Relaxed structures from a DFT study of an O vacancy in amorphous In-Ga oxide (In:Ga = 1:1)

They can include metastable forms and reference structures, such as a clean host or a free molecule. Learned potentials proposed many of the starting structures, and made any amorphous part.

A periodic cell (Ga36In36O107, charge +2), relaxed in HSE06:
179
Lattice="13.3057 0 0 0 13.3057 0 0 0 13.3057" pbc="T T T"
O 11.63 10.866 0.05
In 11.1 12.94 0.042
In 8.787 6.229 0.117
O 10.292 7.707 0.288
O 2.218 5.858 0.478
In 0.622 1.599 0.577
O 5.31 2.689 0.588
In 5.99 8.262 0.708
Ga 11.885 4.101 0.817
O 8.122 4.209 0.754
O 6.644 6.215 0.832
O 6.095 10.348 0.847
Ga 9.242 2.806 1.121
In 2.931 7.615 1.063
Ga 7.907 0.015 1.185
O 12.621 5.699 1.313
Ga 2.233 11.044 1.315
O 9.455 12.417 1.301
Ga 3.623 2.845 1.438
O 1.859 9.259 1.548
In 12.96 9.589 1.514
O 12.131 0.627 1.579
O 9.351 9.642 1.781
O 8.079 1.672 1.917
O 0.07 3.211 1.889
O 10.645 3.523 2.028
In 1.194 5.069 2.03
O 0.55 11.328 2.115
O 6.354 13.047 2.062
O 4.591 7.932 2.3
O 1.283 0.674 2.391
O 9.214 6.312 2.402
Ga 9.928 8.033 2.499
O 3.47 11.832 2.471
O 4.055 1.454 2.586
O 2.888 3.993 2.643
O 11.812 8.251 2.649
In 6.12 1.843 2.737
In 7.166 5.323 2.668
In 5.578 11.203 2.701
Ga 9.714 11.204 2.666
Ga 12.876 12.699 2.734
Ga 2.877 0.187 3.147
O 5.628 3.926 3.064
O 11.393 11.501 3.339
O 1.038 6.665 3.442
In 12.86 2.109 3.586
O 6.24 9.397 3.709
O 8.292 3.881 3.75
In 10.149 4.706 3.777
Ga 12.605 7.131 3.876
O 8.348 11.349 3.904
Ga 4.111 4.41 3.991
Ga 5.113 7.817 4.081
O 11.954 5.465 4.262
O 6.573 6.632 4.273
O 9.308 8.515 4.274
O 12.762 0.159 4.431
O 3.759 6.186 4.397
Ga 7.813 9.64 4.585
O 5.782 12.144 4.616
O 6.854 1.546 4.685
O 11.306 2.915 4.811
O 0.813 3.119 4.895
Ga 2.109 6.7 4.968
In 7.694 13.013 5.008
O 2.744 0.356 5.054
Ga 11.402 12.049 5.156
Ga 7.637 3.098 5.273
O 3.941 3.358 5.485
O 12.09 7.983 5.461
O 9.973 13.285 5.452
O 1.574 8.393 5.596
O 9.057 5.617 5.674
O 4.469 8.387 5.775
Ga 10.428 8.72 5.757
O 2.794 11.105 5.793
Ga 10.518 1.679 5.909
In 12.887 4.462 5.904
Ga 7.254 6.021 5.854
O 10.429 10.547 5.87
In 4.34 12.463 5.907
In 2.273 2.288 6.05
O 6.58 4.31 6.146
Ga 2.973 9.369 6.213
O 1.085 5.919 6.29
O 7.837 9.747 6.41
In 1.245 12.4 6.39
O 8.906 2.465 6.451
O 12.642 11.781 6.495
In 0.143 7.805 7.06
O 7.589 12.737 7.083
O 1.168 0.973 7.345
In 4.921 3.845 7.329
O 11.639 5.507 7.296
Ga 9.863 5.929 7.259
O 9.753 7.807 7.302
In 9.154 11.341 7.284
O 6.819 6.947 7.424
O 11.274 1.965 7.595
O 3.875 5.662 7.724
O 0.392 3.718 7.802
In 4.679 7.569 7.841
O 4.42 12.804 7.887
O 3.093 2.905 8.034
O 2.927 8.847 8.019
Ga 7.599 8.771 7.988
Ga 13.077 2.005 8.139
O 12.25 9.141 8.229
O 1.134 11.138 8.182
Ga 12.514 11.032 8.274
Ga 6.436 0.032 8.402
O 5.512 1.687 8.382
O 5.809 9.277 8.425
In 9.335 2.639 8.456
In 2.116 4.879 8.544
O 9.114 4.838 8.634
O 10.805 11.834 8.556
O 0.573 6.52 8.86
O 8.842 10.055 8.896
In 3.473 1.068 9.038
Ga 12.289 5.56 9.012
O 6.127 4.179 9.078
In 10.396 8.489 9.249
Ga 2.15 10.03 9.218
O 7.844 1.386 9.402
In 7.285 5.814 9.439
O 8.164 7.768 9.631
Ga 5.374 10.615 9.614
O 13 1.353 9.835
O 6.349 12.16 9.788
Ga 6.245 2.554 9.858
O 10.984 6.579 9.89
O 3.568 10.803 10.138
O 12.175 4.147 10.173
O 2.881 6.554 10.273
O 12.914 11.626 10.295
O 5.754 6.97 10.415
In 9.908 11.421 10.371
O 2.299 0.001 10.502
O 9.912 2.777 10.465
Ga 1.248 7.272 10.519
O 1.109 9.084 10.453
O 1.877 3.895 10.607
Ga 0.455 13.198 10.677
O 4.349 2.079 10.829
In 10.052 4.881 10.802
Ga 6.989 8.267 11.014
O 10.853 9.574 10.999
O 6.026 9.802 11.148
In 11.632 1.929 11.318
O 10.354 13.277 11.318
In 8.636 1.274 11.445
Ga 0.285 4.369 11.375
O 8.069 5.358 11.464
Ga 4.263 6.533 11.452
O 6.873 2.562 11.615
O 0.177 6.192 11.571
In 12.861 10.089 11.645
Ga 3.173 11.976 11.56
Ga 3.281 3.401 11.694
O 4.553 4.741 11.977
O 8.634 11.024 11.969
O 13.023 0.479 12.323
O 4.757 12.543 12.278
In 6.593 11.366 12.364
In 5.42 1.145 12.505
O 12.815 3.23 12.639
O 7.325 0.112 12.706
O 7.774 8.187 12.684
In 6.45 4.338 12.81
O 10.716 5.12 12.781
O 4.327 7.777 12.79
O 2.007 11.474 12.844
O 10.014 1.826 13.043
In 12.093 6.847 13.009
O 13.141 8.601 13.017
In 9.687 9.593 12.978
O 2.546 2.542 13.242

A periodic cell (Ga36In36O107), relaxed in r2SCAN:
179
Lattice="13.3057 0 0 0 13.3057 0 0 0 13.3057" pbc="T T T"
In 11.026 12.919 0.017
In 8.721 6.233 0.096
O 11.63 10.852 0.092
O 10.237 7.697 0.319
O 5.276 2.678 0.548
In 0.546 1.634 0.551
O 8.06 4.197 0.725
In 5.908 8.286 0.714
O 6.588 6.231 0.8
Ga 11.916 4.108 0.9
O 5.98 10.387 0.862
Ga 9.201 2.79 1.06
In 2.821 7.418 1.134
Ga 7.915 0.024 1.302
O 12.653 5.743 1.262
Ga 2.261 10.963 1.293
Ga 3.592 2.778 1.41
O 9.474 12.445 1.411
O 12.09 0.631 1.501
O 1.826 9.195 1.534
In 12.95 9.6 1.516
O 9.328 9.631 1.827
O 0.111 3.305 1.92
In 1.297 5.247 1.917
O 8.058 1.711 1.978
O 10.587 3.532 1.991
O 0.585 11.36 2.07
O 1.27 0.74 2.321
O 4.529 7.903 2.31
O 9.176 6.288 2.383
O 3.484 11.791 2.43
O 6.473 12.997 2.359
O 4.043 1.367 2.51
Ga 9.909 8.001 2.497
O 2.886 3.99 2.57
In 7.142 5.298 2.621
O 11.795 8.239 2.653
Ga 9.748 11.182 2.72
Ga 12.85 12.719 2.656
In 6.086 1.827 2.785
In 5.538 11.191 2.836
O 5.6 3.906 3.049
Ga 2.83 0.116 3.121
O 11.463 11.429 3.315
O 1.003 6.611 3.558
In 13.171 2.119 3.663
O 8.262 3.884 3.73
O 6.245 9.35 3.685
In 10.146 4.657 3.783
Ga 12.584 7.138 3.897
O 8.372 11.305 3.947
Ga 4.061 4.353 3.97
Ga 5.091 7.777 4.067
O 6.559 6.608 4.242
O 12.723 0.179 4.338
O 11.922 5.48 4.259
O 9.305 8.464 4.289
O 3.748 6.121 4.43
Ga 7.814 9.604 4.577
O 6.802 1.536 4.744
O 11.47 2.931 4.803
O 5.774 12.076 4.845
O 2.435 0.297 4.871
O 1.02 3.23 4.966
Ga 2.112 6.653 5.042
In 7.689 12.998 4.996
Ga 11.522 12.077 5.132
Ga 7.633 3.075 5.249
O 3.997 3.242 5.43
O 10.051 13.287 5.366
O 12.104 7.987 5.487
O 9.081 5.643 5.622
O 1.581 8.375 5.618
Ga 10.448 8.728 5.743
Ga 10.593 1.673 5.824
Ga 7.277 5.991 5.8
O 4.478 8.348 5.755
O 10.516 10.546 5.824
In 12.9 4.446 5.878
O 3.013 11.09 5.918
In 2.395 2.056 6.087
O 6.601 4.294 6.153
Ga 2.985 9.347 6.227
O 9.021 2.566 6.307
O 1.106 5.902 6.4
O 7.834 9.745 6.393
O 12.759 11.796 6.473
In 4.637 12.254 6.489
In 1.429 12.468 6.482
O 0.798 1.126 7.134
In 0.143 7.81 7.109
O 7.854 12.853 7.09
In 4.844 3.938 7.226
O 11.613 5.566 7.232
Ga 9.847 5.983 7.223
In 9.241 11.321 7.237
O 3.244 0.222 7.324
O 9.711 7.852 7.298
O 6.871 6.874 7.394
O 11.234 2.009 7.571
O 3.809 5.709 7.609
In 4.698 7.522 7.783
Ga 7.681 8.701 7.94
O 0.193 3.885 7.979
O 2.942 8.788 8.037
O 3.078 3.015 8.064
Ga 12.991 2.085 8.166
O 12.244 9.148 8.241
O 1.156 11.052 8.159
Ga 12.531 11.058 8.247
In 9.424 2.771 8.351
O 5.868 9.071 8.44
O 5.566 11.905 8.359
In 2.07 4.924 8.506
O 9.1 4.907 8.604
O 10.819 11.793 8.579
O 5.466 1.24 8.716
Ga 6.919 13.269 8.65
Ga 12.311 5.412 8.926
O 0.527 6.521 8.923
O 8.827 10.014 8.857
O 5.97 4.186 9.032
O 7.864 1.707 9.121
In 3.397 1.163 9.157
Ga 2.095 9.94 9.23
In 10.427 8.479 9.28
In 7.242 5.79 9.41
Ga 5.278 10.482 9.448
O 8.2 7.714 9.639
Ga 6.266 2.55 9.734
O 12.999 1.405 9.86
O 11.052 6.55 9.895
O 3.539 10.676 10.141
O 12.085 4.134 10.242
O 2.872 6.541 10.249
O 7.75 12.661 10.203
In 9.624 11.487 10.326
O 12.979 11.608 10.253
O 5.752 6.997 10.436
O 9.855 2.761 10.453
O 1.059 9.033 10.483
O 2.27 13.267 10.526
O 1.806 3.896 10.594
Ga 1.217 7.226 10.558
Ga 0.424 13.21 10.674
In 10.021 4.87 10.797
O 4.214 2.144 10.907
Ga 7.006 8.322 10.954
O 10.77 9.61 11.013
O 6.206 9.985 10.954
In 8.557 1.1 11.297
In 11.548 1.893 11.329
O 10.423 13.254 11.288
Ga 0.218 4.316 11.386
O 7.993 5.317 11.432
Ga 4.252 6.579 11.433
O 6.835 2.501 11.514
Ga 3.175 11.921 11.508
In 12.785 10.105 11.621
Ga 3.203 3.456 11.704
O 0.317 6.122 11.747
O 4.844 12.537 11.96
O 4.455 4.807 12.06
O 8.701 11.11 12.201
O 13.013 0.458 12.31
In 5.388 1.152 12.433
In 6.654 11.4 12.418
O 12.737 3.213 12.676
In 6.409 4.295 12.748
O 7.697 8.235 12.661
O 10.652 5.143 12.786
O 4.198 7.771 12.819
O 2.073 11.43 12.836
O 7.245 0.147 12.885
In 12.014 6.841 12.94
O 9.898 1.757 13.003
O 13.071 8.592 12.988
In 9.725 9.599 13.021
O 2.444 2.656 13.252

A periodic cell (Ga36In36O107), relaxed in HSE06:
179
Lattice="13.3057 0 0 0 13.3057 0 0 0 13.3057" pbc="T T T"
In 11.033 12.908 0.022
In 8.704 6.236 0.085
O 11.628 10.851 0.076
O 10.214 7.705 0.317
O 5.264 2.655 0.523
In 0.549 1.625 0.562
O 8.048 4.203 0.705
In 5.901 8.272 0.706
O 6.59 6.229 0.815
Ga 11.937 4.082 0.921
O 5.98 10.37 0.874
Ga 9.189 2.801 1.042
In 2.829 7.431 1.142
O 12.671 5.716 1.243
Ga 7.91 0.036 1.281
Ga 2.261 10.978 1.307
Ga 3.602 2.772 1.419
O 9.466 12.452 1.399
O 12.101 0.606 1.485
O 1.829 9.206 1.508
In 12.966 9.588 1.5
O 9.345 9.649 1.826
O 8.036 1.723 1.947
O 0.113 3.285 1.932
In 1.317 5.264 1.905
O 10.569 3.55 1.973
O 0.571 11.345 2.074
O 1.273 0.729 2.323
O 4.535 7.917 2.311
O 6.467 12.997 2.331
O 9.171 6.302 2.383
O 4.046 1.375 2.537
Ga 9.905 8.012 2.488
O 3.48 11.793 2.459
O 2.889 3.995 2.564
In 7.129 5.298 2.619
O 11.798 8.236 2.633
Ga 9.742 11.201 2.72
Ga 12.846 12.712 2.662
In 6.089 1.815 2.795
In 5.541 11.207 2.84
O 5.595 3.894 3.046
Ga 2.829 0.123 3.14
O 11.447 11.452 3.331
O 0.989 6.626 3.537
In 13.191 2.115 3.678
O 8.262 3.907 3.73
O 6.235 9.381 3.713
In 10.137 4.68 3.762
Ga 12.573 7.14 3.892
Ga 4.057 4.356 3.967
O 8.377 11.321 3.958
Ga 5.096 7.793 4.064
O 6.545 6.607 4.238
O 12.719 0.191 4.329
O 11.904 5.488 4.253
O 9.305 8.488 4.28
O 3.728 6.12 4.432
Ga 7.817 9.621 4.583
O 6.851 1.537 4.727
O 11.482 2.936 4.784
O 2.413 0.313 4.884
O 5.778 12.111 4.85
O 1.009 3.21 5.001
Ga 2.09 6.667 5.022
In 7.704 13 5.021
Ga 11.521 12.093 5.144
Ga 7.648 3.088 5.249
O 10.062 0.003 5.371
O 3.979 3.266 5.443
O 12.091 7.989 5.477
O 9.067 5.65 5.63
O 1.578 8.388 5.619
O 4.459 8.354 5.743
Ga 10.439 8.732 5.741
Ga 10.603 1.695 5.813
Ga 7.269 5.991 5.795
O 10.524 10.551 5.843
In 12.895 4.451 5.868
O 3.018 11.105 5.942
In 2.405 2.059 6.107
O 6.584 4.295 6.132
Ga 2.974 9.36 6.227
O 9.037 2.589 6.306
O 1.052 5.934 6.357
O 7.851 9.726 6.4
O 12.769 11.822 6.477
In 4.65 12.246 6.498
In 1.442 12.483 6.507
In 0.134 7.808 7.086
O 7.874 12.822 7.095
O 0.845 1.128 7.19
In 4.83 3.984 7.216
O 11.591 5.498 7.226
Ga 9.842 5.972 7.229
O 3.289 0.241 7.325
O 9.727 7.841 7.294
In 9.252 11.296 7.258
O 6.85 6.871 7.385
O 11.257 2.03 7.554
O 3.786 5.723 7.645
In 4.69 7.532 7.748
Ga 7.672 8.692 7.95
O 0.227 3.893 7.987
O 2.956 8.807 8.035
O 3.11 3.022 8.088
Ga 13.005 2.098 8.177
O 12.256 9.14 8.229
O 1.155 11.05 8.159
Ga 12.536 11.051 8.235
In 9.457 2.778 8.345
O 5.592 11.876 8.345
O 5.861 9.054 8.449
In 2.084 4.903 8.579
O 9.082 4.896 8.602
O 10.825 11.762 8.595
Ga 6.942 13.244 8.654
O 5.492 1.184 8.809
Ga 12.319 5.407 8.909
O 0.532 6.515 8.91
O 8.838 9.993 8.861
O 5.986 4.174 9.004
O 7.898 1.709 9.079
In 3.417 1.165 9.166
Ga 2.093 9.942 9.233
In 10.435 8.475 9.265
In 7.232 5.788 9.413
Ga 5.271 10.472 9.448
O 8.176 7.706 9.63
Ga 6.33 2.548 9.695
O 11.028 6.538 9.837
O 12.977 1.398 9.862
O 3.536 10.681 10.139
O 12.083 4.145 10.234
O 7.811 12.672 10.184
O 2.847 6.519 10.283
In 9.632 11.474 10.336
O 13.002 11.603 10.267
O 9.871 2.755 10.448
O 5.745 6.98 10.449
O 1.058 9.029 10.479
O 2.272 13.257 10.507
O 1.793 3.906 10.635
Ga 1.197 7.223 10.552
Ga 0.429 13.215 10.675
In 10.019 4.873 10.784
O 4.166 2.118 10.943
Ga 6.99 8.313 10.952
O 10.77 9.597 11.002
O 6.202 9.982 10.952
In 8.573 1.092 11.292
In 11.547 1.884 11.34
O 10.428 13.238 11.315
Ga 0.191 4.331 11.398
O 7.984 5.301 11.419
Ga 4.247 6.561 11.441
O 6.838 2.487 11.487
Ga 3.185 11.931 11.508
In 12.768 10.093 11.603
Ga 3.191 3.441 11.735
O 0.274 6.138 11.735
O 4.858 12.527 11.96
O 4.459 4.79 12.063
O 8.678 11.063 12.182
O 13.028 0.481 12.307
In 5.399 1.144 12.399
In 6.643 11.373 12.439
O 12.719 3.217 12.681
In 6.407 4.274 12.735
O 7.666 8.211 12.657
O 10.628 5.179 12.76
O 4.197 7.75 12.828
O 7.248 0.128 12.862
O 2.112 11.468 12.862
O 9.885 1.764 12.993
In 11.996 6.837 12.968
O 13.035 8.594 12.98
In 9.744 9.609 13.029
O 2.428 2.663 13.284

A periodic cell (Ga36In36O107), relaxed in r2SCAN:
179
Lattice="13.3057 0 0 0 13.3057 0 0 0 13.3057" pbc="T T T"
O 13.141 8.767 0.019
In 10.956 13.011 0.04
In 8.774 6.198 0.098
O 11.52 10.952 0.064
O 10.26 7.693 0.265
In 0.575 1.633 0.518
O 5.281 2.689 0.545
O 2.198 6.251 0.492
O 8.069 4.179 0.727
O 6.642 6.236 0.798
In 5.966 8.278 0.752
Ga 11.869 4.096 0.872
O 6.096 10.386 0.887
In 2.804 8.114 0.986
Ga 9.182 2.766 1.093
Ga 2.315 10.708 1.223
Ga 7.854 0.026 1.314
Ga 3.611 2.811 1.417
O 12.627 5.688 1.368
O 12.164 0.557 1.527
O 9.433 12.49 1.458
In 12.361 9.849 1.689
O 9.416 9.62 1.811
O 0.09 3.22 1.91
In 1.276 5.177 1.944
O 8.023 1.707 2.005
O 10.586 3.491 2.013
O 0.667 11.072 2.123
O 1.349 0.556 2.189
O 4.537 7.916 2.313
O 9.164 6.26 2.384
O 3.493 11.711 2.38
O 6.451 12.991 2.414
O 4.035 1.379 2.507
O 2.889 4.015 2.577
In 7.137 5.286 2.625
Ga 9.815 7.973 2.577
Ga 13.134 12.666 2.558
O 11.687 8.14 2.683
Ga 9.681 11.201 2.724
In 6.066 1.827 2.815
In 5.525 11.158 2.833
Ga 2.897 0.04 3.078
O 5.589 3.906 3.053
O 11.473 11.289 3.21
O 1.043 6.706 3.437
In 13.025 2.056 3.628
O 8.254 3.869 3.747
O 6.241 9.341 3.713
In 10.148 4.617 3.816
Ga 12.59 7.069 3.865
Ga 4.061 4.375 3.974
O 8.35 11.293 3.976
Ga 5.081 7.76 4.073
O 11.969 5.397 4.218
O 6.559 6.594 4.248
O 12.813 0.041 4.252
O 9.238 8.444 4.332
O 3.75 6.137 4.434
Ga 7.775 9.608 4.641
O 2.494 0.253 4.832
O 6.771 1.533 4.776
O 11.414 2.861 4.805
O 0.97 3.147 4.888
O 5.752 12.043 4.866
Ga 2.098 6.69 4.972
In 7.639 12.984 5.007
Ga 11.585 12.012 5.063
Ga 7.624 3.067 5.271
O 10.119 13.225 5.348
O 3.964 3.263 5.432
O 12.098 7.925 5.457
O 9.088 5.63 5.637
O 1.593 8.402 5.582
Ga 10.457 8.694 5.74
Ga 7.282 5.991 5.813
O 4.492 8.332 5.783
O 10.532 10.516 5.775
Ga 10.561 1.618 5.867
In 12.926 4.397 5.86
In 2.381 2.031 6.033
O 3.013 11.075 5.955
O 6.585 4.295 6.152
Ga 3.003 9.329 6.249
O 8.994 2.514 6.33
O 1.059 5.92 6.286
O 7.84 9.771 6.444
O 12.797 11.703 6.423
In 4.612 12.273 6.5
In 1.43 12.452 6.454
O 0.741 1.111 7.019
In 0.165 7.794 7.067
O 7.893 12.854 7.091
In 4.825 3.945 7.228
O 11.594 5.451 7.194
In 9.298 11.325 7.219
O 3.217 0.247 7.327
Ga 9.856 5.974 7.251
O 9.734 7.845 7.3
O 6.871 6.879 7.402
O 11.227 2 7.591
O 3.783 5.706 7.636
In 4.692 7.509 7.827
O 0.238 3.863 7.959
Ga 7.686 8.713 7.979
Ga 13.006 2.065 8.133
O 3.072 3.001 8.075
O 2.9 8.771 8.058
O 12.282 9.13 8.213
Ga 12.56 11.035 8.242
O 1.164 11.106 8.213
In 9.427 2.791 8.368
O 5.571 11.908 8.351
O 5.858 9.075 8.451
In 2.1 4.889 8.597
O 9.064 4.895 8.598
O 10.87 11.8 8.563
Ga 6.938 13.258 8.652
O 5.47 1.215 8.761
Ga 12.335 5.376 8.875
O 0.555 6.495 8.883
O 8.892 10.022 8.863
O 5.972 4.183 9.022
O 7.875 1.708 9.121
In 3.398 1.163 9.179
In 10.47 8.488 9.283
Ga 2.074 9.941 9.259
In 7.241 5.794 9.425
Ga 5.267 10.494 9.45
O 8.184 7.733 9.648
Ga 6.28 2.553 9.725
O 11.017 6.508 9.746
O 13.037 1.372 9.815
O 12.103 4.12 10.22
O 3.533 10.672 10.152
O 7.771 12.658 10.201
O 2.865 6.553 10.298
In 9.678 11.499 10.328
O 12.97 11.578 10.314
O 5.728 6.979 10.437
O 9.859 2.782 10.481
Ga 1.203 7.229 10.54
O 1.049 9.037 10.54
O 2.27 13.261 10.543
O 1.78 3.969 10.657
Ga 0.424 13.183 10.677
In 10.069 4.899 10.811
O 4.17 2.171 10.929
O 6.229 10.01 10.936
Ga 6.957 8.314 10.959
O 10.835 9.587 11.041
In 8.556 1.106 11.295
In 11.588 1.909 11.266
O 10.428 13.295 11.263
Ga 0.178 4.406 11.426
O 8.03 5.321 11.439
O 6.828 2.496 11.508
Ga 4.226 6.61 11.52
Ga 3.14 11.901 11.534
Ga 3.197 3.513 11.746
O 0.116 6.233 11.652
In 12.854 10.138 11.763
O 4.5 4.821 12.042
O 4.804 12.524 12.012
O 8.719 11.156 12.2
O 12.998 0.496 12.288
In 5.353 1.161 12.421
In 6.656 11.409 12.409
O 7.727 8.25 12.641
O 12.74 3.234 12.668
In 6.426 4.297 12.741
O 4.343 7.956 12.739
O 10.707 5.148 12.815
O 1.967 11.387 12.809
O 7.216 0.156 12.89
In 9.627 9.541 12.944
O 9.892 1.728 13.044
In 12.142 6.948 13.149
O 2.448 2.677 13.276

A periodic cell (Ga36In36O107), relaxed in HSE06:
179
Lattice="13.3057 0 0 0 13.3057 0 0 0 13.3057" pbc="T T T"
O 13.104 8.773 0.001
In 10.94 12.995 0.047
In 8.768 6.188 0.098
O 11.498 10.941 0.061
O 10.248 7.681 0.226
In 0.569 1.633 0.525
O 5.266 2.666 0.525
O 2.198 6.278 0.516
O 8.056 4.178 0.715
In 5.965 8.268 0.744
O 6.654 6.237 0.81
Ga 11.862 4.09 0.864
O 6.09 10.373 0.899
In 2.822 8.129 0.995
Ga 9.166 2.766 1.082
Ga 2.323 10.721 1.236
Ga 7.841 0.035 1.298
O 12.638 5.671 1.343
Ga 3.615 2.806 1.425
O 12.17 0.527 1.489
O 9.412 12.486 1.451
In 12.357 9.853 1.676
O 9.408 9.613 1.805
O 0.075 3.206 1.917
In 1.279 5.186 1.935
O 7.998 1.713 1.987
O 10.566 3.502 1.995
O 0.654 11.071 2.115
O 1.349 0.55 2.182
O 4.554 7.926 2.313
O 9.157 6.271 2.381
O 3.492 11.713 2.417
O 6.43 12.993 2.381
O 4.032 1.393 2.539
Ga 13.138 12.671 2.548
O 2.884 4.022 2.571
In 7.125 5.287 2.626
Ga 9.806 7.979 2.587
O 11.68 8.142 2.663
Ga 9.672 11.197 2.714
In 6.062 1.817 2.829
In 5.525 11.171 2.839
O 5.58 3.898 3.05
Ga 2.889 0.049 3.091
O 11.457 11.282 3.211
O 1.022 6.71 3.424
In 13.027 2.068 3.643
O 6.227 9.371 3.747
O 8.25 3.891 3.751
In 10.144 4.616 3.8
Ga 12.575 7.074 3.858
Ga 4.052 4.381 3.97
O 8.355 11.304 3.981
Ga 5.086 7.771 4.07
O 12.783 0.061 4.221
O 11.944 5.41 4.224
O 6.548 6.592 4.248
O 9.235 8.465 4.333
O 3.731 6.142 4.43
Ga 7.774 9.627 4.651
O 2.453 0.268 4.836
O 6.816 1.53 4.761
O 11.405 2.869 4.784
O 0.945 3.133 4.926
O 5.764 12.079 4.873
Ga 2.081 6.71 4.951
In 7.66 12.984 5.029
Ga 11.577 12.024 5.054
Ga 7.634 3.077 5.274
O 10.123 13.243 5.342
O 3.94 3.291 5.444
O 12.086 7.937 5.443
O 9.076 5.628 5.649
O 1.588 8.416 5.583
Ga 10.449 8.702 5.743
Ga 7.277 5.987 5.812
O 4.469 8.336 5.773
O 10.537 10.524 5.795
Ga 10.561 1.634 5.855
In 12.922 4.414 5.859
In 2.388 2.033 6.041
O 3.025 11.09 5.979
O 6.567 4.293 6.136
O 1.015 5.955 6.245
O 9.003 2.53 6.335
Ga 2.991 9.344 6.25
O 12.806 11.73 6.406
O 7.851 9.757 6.454
In 4.636 12.26 6.514
In 1.447 12.464 6.474
In 0.153 7.793 7.044
O 0.792 1.111 7.072
O 7.913 12.829 7.097
In 4.814 3.983 7.224
O 11.585 5.422 7.2
In 9.304 11.303 7.242
O 3.269 0.266 7.317
Ga 9.854 5.966 7.256
O 9.748 7.834 7.298
O 6.854 6.875 7.396
O 11.248 2.019 7.569
O 3.768 5.718 7.671
In 4.686 7.519 7.79
O 0.265 3.872 7.96
Ga 7.678 8.705 7.99
Ga 13.021 2.078 8.136
O 3.106 3.01 8.1
O 2.913 8.791 8.055
O 12.286 9.121 8.193
Ga 12.559 11.026 8.207
O 1.155 11.097 8.201
O 5.6 11.884 8.345
In 9.461 2.797 8.367
O 5.85 9.056 8.465
O 9.063 4.888 8.603
O 10.879 11.77 8.576
In 2.115 4.873 8.657
Ga 6.963 13.24 8.658
O 5.5 1.171 8.84
Ga 12.342 5.386 8.872
O 0.565 6.491 8.876
O 8.902 10.003 8.867
O 5.993 4.175 9
O 7.909 1.714 9.095
In 3.424 1.166 9.179
In 10.477 8.483 9.272
Ga 2.068 9.944 9.261
In 7.241 5.791 9.434
Ga 5.261 10.483 9.453
O 8.165 7.725 9.643
Ga 6.337 2.554 9.697
O 11.007 6.505 9.731
O 13.019 1.36 9.807
O 3.529 10.678 10.146
O 12.107 4.134 10.211
O 7.837 12.671 10.181
O 2.852 6.537 10.329
In 9.687 11.487 10.338
O 13.005 11.572 10.333
O 9.888 2.769 10.479
O 5.737 6.956 10.465
Ga 1.195 7.226 10.54
O 1.042 9.031 10.531
O 2.284 13.253 10.514
O 1.776 3.974 10.689
Ga 0.441 13.187 10.674
In 10.077 4.893 10.812
O 6.224 10.009 10.938
O 4.136 2.15 10.958
Ga 6.946 8.309 10.961
O 10.825 9.582 11.026
In 8.575 1.099 11.292
In 11.599 1.886 11.273
O 10.439 13.276 11.288
Ga 0.163 4.412 11.431
O 8.041 5.308 11.436
O 6.837 2.488 11.49
Ga 4.228 6.596 11.531
Ga 3.157 11.913 11.53
O 0.101 6.239 11.652
In 12.82 10.124 11.743
Ga 3.193 3.499 11.772
O 4.826 12.521 11.999
O 4.503 4.807 12.055
O 8.697 11.12 12.183
O 13.027 0.522 12.276
In 5.369 1.156 12.392
In 6.645 11.386 12.431
O 7.71 8.246 12.641
O 12.727 3.235 12.666
In 6.426 4.278 12.733
O 4.347 7.943 12.747
O 10.7 5.146 12.808
O 2.026 11.424 12.838
O 7.219 0.14 12.869
In 9.615 9.529 12.943
O 9.868 1.717 13.042
In 12.133 6.946 13.155
O 2.433 2.688 13.303
